Relaxed structures: GaAs/In0.1875Al0.125Ga0.6875As on GaAs(001)

Each layer is strained to the substrate's lattice, and an alloy is one quasirandom cell.

A superlattice of the two layers (Al2As48Ga41In5), relaxed in r2SCAN:
96
Lattice="7.9917 0 0 0 7.9917 0 0 0 34.3902" pbc="T T T"
Ga 0.001 0.001 0.66
Ga 3.996 0.001 0.669
Ga 0 3.997 0.712
Ga 3.996 3.996 0.714
As 1.996 0 2.083
As 5.996 0 2.083
As 1.998 3.996 2.116
As 5.995 3.996 2.116
Ga 1.998 1.992 3.509
Ga 5.995 1.992 3.509
Ga 1.998 6 3.509
Ga 5.995 6 3.509
As 0 1.995 4.921
As 3.996 1.995 4.92
As 0 5.997 4.921
As 3.996 5.998 4.92
Ga 0 0 6.331
Ga 3.996 0 6.332
Ga 0 3.996 6.331
Ga 3.996 3.996 6.33
As 1.998 0 7.738
As 5.995 0 7.738
As 1.998 3.996 7.746
As 5.994 3.996 7.746
Ga 1.998 1.992 9.153
Ga 5.995 1.992 9.153
Ga 1.998 6 9.153
Ga 5.995 6 9.153
As 0 1.986 10.565
As 3.996 1.987 10.562
As 0 6.006 10.565
As 3.996 6.006 10.562
Ga 0 3.996 11.949
Ga 3.996 3.996 11.946
Ga 0 0 12.001
Ga 3.996 0 11.995
As 2 3.996 13.346
As 5.992 3.996 13.346
As 2.001 0 13.422
As 5.991 0.001 13.422
Ga 2.001 2.035 14.795
Ga 5.991 2.035 14.795
Ga 2.001 5.958 14.795
Ga 5.991 5.958 14.795
As 0 2.081 16.191
As 3.996 2.088 16.206
As 0 5.911 16.192
As 3.996 5.904 16.206
In 0 0 17.73
In 3.995 0 17.735
Ga -0.001 3.996 17.687
Ga 3.995 3.996 17.722
As 1.976 3.996 19.138
As 6.014 3.995 19.138
As 1.995 0 19.355
As 5.996 0 19.355
Ga 1.976 2.054 20.648
Ga 6.014 2.054 20.649
Ga 1.975 5.937 20.648
Ga 6.013 5.937 20.647
As 3.995 2.104 22.013
As 3.995 5.889 22.012
As 7.991 2.009 22.105
As 7.989 5.981 22.103
In 3.994 0 23.526
Ga 0 3.997 23.518
Ga 3.996 3.998 23.516
Al 7.991 7.989 23.537
As 1.998 3.987 24.924
As 5.994 3.995 24.924
As 6.086 0 25.061
As 1.901 7.989 25.063
Al 1.983 2.042 26.401
Ga 6.009 2.049 26.405
Ga 1.983 5.936 26.397
Ga 6.009 5.941 26.401
As 0.004 2.11 27.823
As 3.994 2.09 27.787
As 0 5.885 27.823
As 3.996 5.906 27.789
In -0.001 0.002 29.324
In 3.998 0.003 29.32
Ga 3.998 3.997 29.308
Ga 7.99 3.997 29.35
As 2.008 3.997 30.764
As 5.984 3.998 30.765
As 2 0.001 30.944
As 5.993 0.001 30.946
Ga 2.002 2.042 32.257
Ga 5.991 2.043 32.258
Ga 2.002 5.952 32.257
Ga 5.99 5.952 32.258
As 0.001 2.028 33.665
As 3.996 2.025 33.673
As 0.001 5.965 33.665
As 3.996 5.968 33.673
